Relaxed structures: AlP/ZnS on AlP(110)

Each layer is strained to the substrate's lattice, and an alloy is one quasirandom cell.

A superlattice of the two layers (Al8P8S8Zn8), relaxed in r2SCAN:
32
Lattice="3.8629 0 0 0 5.463 0 0 0 30.4534" pbc="T T T"
Al 0 0.028 1.004
P 1.931 4.158 0.976
P 0 1.449 2.889
Al 1.931 2.818 2.908
Al 0 0.08 4.825
P 1.931 4.178 4.84
P 0 1.447 6.755
Al 1.931 2.811 6.768
Al 0 0.08 8.684
P 1.931 4.178 8.697
P 0 1.446 10.611
Al 1.931 2.812 10.627
Al 0 0.086 12.544
P 1.931 4.18 12.562
Al 1.931 2.76 14.448
P 0 1.427 14.476
Zn 0 5.455 16.304
S 1.931 4.048 16.372
S 0 1.289 18.265
Zn 1.931 2.623 18.252
S 1.931 4.024 20.124
Zn 0 5.365 20.139
S 0 1.295 22.018
Zn 1.931 2.636 22.008
S 1.931 4.026 23.887
Zn 0 5.368 23.897
S 0 1.293 25.781
Zn 1.931 2.633 25.766
S 1.931 4.02 27.64
Zn 0 5.354 27.653
S 0 1.317 29.533
Zn 1.931 2.724 29.601
